Relaxed structures from a DFT study of these cases:
- atomic F on the Si-terminated tetragonal MoSi2(112) surface; 1.2 F atoms/nm²
- subsurface interstitial F under the Si-terminated tetragonal MoSi2(112) surface; 1.2 F atoms/nm²
- inward diffusion of F at the Si-terminated tetragonal MoSi2(112) surface; 1.2 F atoms/nm²
- outward diffusion of F at the Si-terminated tetragonal MoSi2(112) surface; 1.2 F atoms/nm²
- the transition state for diffusion of F into the Si-terminated tetragonal MoSi2(112) surface; 1.2 F atoms/nm²

They can include metastable forms, forms that only their symmetry keeps from distorting, and reference structures, such as a clean host or a free molecule. Many lattices were held, and may come from another functional. Learned potentials proposed many of the starting structures, and made any amorphous part.

A slab (1 F, 20 Mo and 48 Si atoms), relaxed in rev-vdW-DF2 with the first 20 atoms held:
69
Lattice="9.0932 0 0 -4.5466 9.0856 0 0 0 24" pbc="T T F"
Si 2.273 3.452 5.5
Si 6.82 3.452 5.5
Si -2.273 7.995 5.5
Si 2.273 7.995 5.5
Si 0 2.289 6.172
Si 4.546 2.289 6.172
Si 0 6.832 6.172
Si 4.546 6.832 6.172
Mo 2.273 1.168 6.82
Mo 6.82 1.168 6.82
Mo -2.273 5.711 6.82
Mo 2.273 5.711 6.82
Si 0 0.047 7.468
Si 4.546 0.047 7.468
Si 0 4.59 7.468
Si 4.546 4.59 7.468
Si 2.273 3.426 8.141
Si 6.82 3.426 8.141
Si -2.273 7.969 8.141
Si 2.273 7.969 8.141
Mo -0.005 2.279 8.822
Mo 4.552 2.282 8.825
Mo 0.024 6.854 8.789
Mo 4.524 6.851 8.789
Si 6.82 1.101 9.283
Si 2.272 1.136 9.415
Si 2.274 5.686 9.408
Si -2.274 5.752 9.375
Si -0.021 4.565 10.086
Si 4.567 4.561 10.089
Si 4.518 9.083 10.15
Si 4.574 -0.001 10.153
Mo 6.824 3.629 10.617
Mo 2.269 3.408 10.748
Mo 2.273 7.874 10.79
Mo -2.275 7.96 10.777
Si 0.149 2.279 11.457
Si 4.377 2.274 11.462
Si -0.012 6.79 11.456
Si 4.558 6.79 11.456
F 6.786 1.868 11.565
Si 2.267 1.06 12.137
Si -2.273 5.65 12.096
Si 2.271 5.592 12.096
Si 6.823 0.562 12.507
Mo -0.026 4.468 12.737
Mo 4.57 4.468 12.733
Mo -0.042 8.991 12.797
Mo 4.583 8.994 12.793
Si 2.27 3.321 13.362
Si -2.273 7.853 13.387
Si 6.817 3.402 13.544
Si 2.27 7.648 13.545
Si -0.018 2.196 14.287
Si 4.562 2.193 14.286
Si -0.02 6.747 14.303
Si 4.563 6.747 14.303
Mo 2.27 1.032 14.693
Mo 2.272 5.513 14.71
Mo -2.276 5.597 14.697
Mo 6.817 1.008 14.828
Si -0.019 4.441 15.349
Si 4.564 4.438 15.346
Si -0.016 8.979 15.423
Si 4.553 8.983 15.42
Si 2.274 3.221 15.889
Si -2.292 7.808 15.918
Si 6.822 3.299 16.043
Si 2.26 7.756 16.045

A slab (1 F, 20 Mo and 48 Si atoms), relaxed in rev-vdW-DF2 with the first 20 atoms held:
69
Lattice="9.0932 0 0 -4.5466 9.0856 0 0 0 24" pbc="T T F"
Si 2.273 3.452 5.5
Si 6.82 3.452 5.5
Si -2.273 7.995 5.5
Si 2.273 7.995 5.5
Si 0 2.289 6.172
Si 4.546 2.289 6.172
Si 0 6.832 6.172
Si 4.546 6.832 6.172
Mo 2.273 1.168 6.82
Mo 6.82 1.168 6.82
Mo -2.273 5.711 6.82
Mo 2.273 5.711 6.82
Si 0 0.047 7.468
Si 4.546 0.047 7.468
Si 0 4.59 7.468
Si 4.546 4.59 7.468
Si 2.273 3.426 8.141
Si 6.82 3.426 8.141
Si -2.273 7.969 8.141
Si 2.273 7.969 8.141
Mo 0.002 2.292 8.779
Mo 4.544 2.294 8.808
Mo -0.006 6.842 8.797
Mo 4.548 6.843 8.788
Si 6.814 1.126 9.312
Si 2.301 1.133 9.404
Si -2.281 5.712 9.408
Si 2.27 5.721 9.43
Si -0.044 4.575 10.104
Si 4.573 4.562 10.093
Si 4.506 9.064 10.123
Si 4.583 0.023 10.164
Mo 6.799 3.475 10.704
Mo 2.267 7.9 10.733
Mo 2.285 3.447 10.752
Mo -2.276 7.965 10.768
Si 0.249 2.276 11.217
Si 4.426 2.311 11.441
Si 4.53 6.829 11.446
Si -0.016 6.835 11.46
F 6.704 1.519 11.738
Si -2.29 5.672 12.085
Si 2.226 5.692 12.107
Si 2.275 1.118 12.161
Mo 4.511 4.548 12.738
Mo -0.069 4.482 12.751
Mo -4.468 8.998 12.779
Mo -0.066 9.066 12.798
Si 7.932 1.982 12.94
Si 2.261 8.042 13.316
Si 2.196 3.384 13.379
Si -2.238 7.94 13.399
Si 6.566 3.596 13.656
Si 4.524 2.231 14.205
Si 4.514 6.817 14.202
Si -0.009 6.859 14.194
Mo 2.267 1.13 14.733
Mo 2.25 5.643 14.659
Mo -2.269 5.7 14.732
Mo 6.829 1.126 14.887
Si 0.06 2.342 15.039
Si 4.474 0.008 15.436
Si 4.537 4.619 15.356
Si -0.009 4.67 15.396
Si 4.521 9.002 15.428
Si 2.493 3.348 15.902
Si 2.035 7.821 15.85
Si -2.434 7.893 15.95
Si 6.661 3.401 16.144

A slab (1 F, 20 Mo and 48 Si atoms), relaxed in rev-vdW-DF2 with the first 20 atoms held:
69
Lattice="9.0932 0 0 -4.5466 9.0856 0 0 0 24" pbc="T T F"
Si 2.273 3.452 5.5
Si 6.82 3.452 5.5
Si -2.273 7.995 5.5
Si 2.273 7.995 5.5
Si 0 2.289 6.172
Si 4.546 2.289 6.172
Si 0 6.832 6.172
Si 4.546 6.832 6.172
Mo 2.273 1.168 6.82
Mo 6.82 1.168 6.82
Mo -2.273 5.711 6.82
Mo 2.273 5.711 6.82
Si 0 0.047 7.468
Si 4.546 0.047 7.468
Si 0 4.59 7.468
Si 4.546 4.59 7.468
Si 2.273 3.426 8.141
Si 6.82 3.426 8.141
Si -2.273 7.969 8.141
Si 2.273 7.969 8.141
Mo 0.002 2.312 8.692
Mo 4.538 2.292 8.792
Mo 0.013 6.837 8.818
Mo 4.538 6.82 8.787
Si 2.227 1.193 9.412
Si 6.855 1.201 9.435
Si -2.259 5.694 9.4
Si 2.262 5.696 9.417
Si 4.557 9.013 9.976
Si 4.57 0.01 10.078
Si -0.018 4.47 10.136
Si 4.562 4.557 10.103
Mo 6.74 3.485 10.738
Mo -2.275 7.974 10.746
Mo 2.304 3.435 10.803
Mo 2.303 7.986 10.789
Si 4.551 2.339 11.438
Si 4.567 6.836 11.428
Si 0.016 6.857 11.432
F -0.335 1.744 11.476
Si 2.462 1.04 11.989
Si 6.67 1.143 12.122
Si -2.237 5.705 12.088
Si 2.295 5.705 12.106
Si 0.751 2.424 12.629
Mo 4.55 0.007 12.758
Mo 4.592 4.584 12.757
Mo 0.033 4.699 12.792
Mo 4.543 9.003 12.777
Si 6.918 3.422 13.294
Si -2.303 7.942 13.348
Si 2.292 7.953 13.383
Si 2.523 3.56 13.58
Si 4.592 2.306 14.241
Si 4.578 6.831 14.179
Si 0.016 6.887 14.233
Mo 2.264 1.18 14.641
Mo 6.83 1.119 14.685
Mo -2.252 5.665 14.685
Mo 2.286 5.713 14.73
Si -0.035 2.328 14.901
Si 4.553 0.055 15.371
Si 4.538 4.621 15.37
Si 0.02 4.672 15.411
Si -4.49 9.018 15.363
Si 6.621 3.348 15.794
Si -2.132 7.9 15.847
Si 2.401 7.92 15.922
Si 2.303 3.364 16.092

A slab (1 F, 20 Mo and 48 Si atoms), relaxed in rev-vdW-DF2 with the first 20 atoms held:
69
Lattice="9.0932 0 0 -4.5466 9.0856 0 0 0 24" pbc="T T F"
Si 2.273 3.452 5.5
Si 6.82 3.452 5.5
Si -2.273 7.995 5.5
Si 2.273 7.995 5.5
Si 0 2.289 6.172
Si 4.546 2.289 6.172
Si 0 6.832 6.172
Si 4.546 6.832 6.172
Mo 2.273 1.168 6.82
Mo 6.82 1.168 6.82
Mo -2.273 5.711 6.82
Mo 2.273 5.711 6.82
Si 0 0.047 7.468
Si 4.546 0.047 7.468
Si 0 4.59 7.468
Si 4.546 4.59 7.468
Si 2.273 3.426 8.141
Si 6.82 3.426 8.141
Si -2.273 7.969 8.141
Si 2.273 7.969 8.141
Mo 0 2.293 8.776
Mo 4.547 2.295 8.808
Mo 0.001 6.838 8.79
Mo 4.547 6.831 8.792
Si 2.279 1.159 9.413
Si 6.816 1.158 9.414
Si -2.274 5.711 9.408
Si 2.274 5.711 9.408
Si 4.547 0.001 10.104
Si 0.002 4.566 10.113
Si 4.547 4.551 10.097
Si 4.548 9.066 10.071
Mo 2.269 3.422 10.765
Mo 6.826 3.422 10.767
Mo -2.27 7.974 10.752
Mo 2.271 7.974 10.754
Si 0 2.241 11.28
Si 4.547 2.277 11.429
Si -0.002 6.848 11.431
Si 4.545 6.848 11.438
Si 2.239 1.153 12.142
Si 6.853 1.152 12.141
Si -2.245 5.689 12.076
Si 2.244 5.688 12.077
Mo 4.548 0.018 12.732
Mo -0.001 4.605 12.695
Mo 4.545 4.552 12.702
Mo 4.548 9.02 12.689
Si 2.385 3.409 13.325
Si 6.705 3.408 13.326
Si -2.276 7.947 13.336
Si 2.269 7.949 13.338
F -0.006 2.639 13.667
Si 4.554 6.775 14.111
Si 0.009 6.863 14.114
Si 4.547 2.295 14.266
Mo 2.298 1.096 14.732
Mo 6.797 1.091 14.736
Mo -2.269 5.629 14.664
Mo 2.26 5.631 14.669
Si 4.543 4.604 15.318
Si 4.604 8.954 15.251
Si 0.031 9.07 15.345
Si -0.005 2.271 15.406
Si -0.002 4.779 15.433
Si 2.38 3.331 15.863
Si 6.684 3.326 15.859
Si -2.052 7.824 15.859
Si 2.442 7.827 15.86

A slab (1 F, 20 Mo and 48 Si atoms), relaxed in rev-vdW-DF2 with the first 20 atoms held:
69
Lattice="9.0932 0 0 -4.5466 9.0856 0 0 0 24" pbc="T T F"
Si 2.273 3.452 5.5
Si 6.82 3.452 5.5
Si -2.273 7.995 5.5
Si 2.273 7.995 5.5
Si 0 2.289 6.172
Si 4.546 2.289 6.172
Si 0 6.832 6.172
Si 4.546 6.832 6.172
Mo 2.273 1.168 6.82
Mo 6.82 1.168 6.82
Mo -2.273 5.711 6.82
Mo 2.273 5.711 6.82
Si 0 0.047 7.468
Si 4.546 0.047 7.468
Si 0 4.59 7.468
Si 4.546 4.59 7.468
Si 2.273 3.426 8.141
Si 6.82 3.426 8.141
Si -2.273 7.969 8.141
Si 2.273 7.969 8.141
Mo 0.061 2.319 8.715
Mo 4.534 2.303 8.799
Mo 4.55 6.826 8.804
Mo 0.007 6.851 8.81
Si 6.718 1.119 9.335
Si 2.253 1.174 9.44
Si -2.269 5.698 9.42
Si 2.283 5.721 9.416
Si 4.53 0.006 10.114
Si 0.032 4.623 10.107
Si 4.54 4.559 10.107
Si 4.585 9 10.071
F -0.582 2.218 10.763
Mo 2.299 3.443 10.777
Mo 6.77 3.477 10.807
Mo -2.254 7.959 10.779
Mo 2.285 8.007 10.768
Si 4.56 2.305 11.462
Si 4.552 6.847 11.477
Si 0.021 6.865 11.457
Si 2.377 1.068 12.08
Si -2.264 5.702 12.12
Si 2.289 5.7 12.103
Si 6.767 1.106 12.23
Si 0.4 2.329 12.265
Mo 4.574 4.546 12.739
Mo 0.014 4.646 12.763
Mo 4.566 9.043 12.811
Mo 0.016 9.083 12.772
Si 6.884 3.4 13.373
Si 2.366 3.451 13.427
Si -2.269 7.934 13.389
Si 2.307 7.928 13.381
Si 4.558 6.805 14.235
Si 4.567 2.299 14.267
Si 0.002 6.864 14.269
Mo 2.279 1.127 14.681
Si -0.007 2.295 14.746
Mo -2.251 5.645 14.7
Mo 2.279 5.647 14.696
Mo 6.821 1.095 14.76
Si 4.506 0.017 15.39
Si 0.006 4.61 15.386
Si 4.533 4.576 15.353
Si 4.534 9.01 15.408
Si 6.625 3.339 15.891
Si -2.371 7.871 15.904
Si 2.1 7.855 15.898
Si 2.292 3.336 15.96
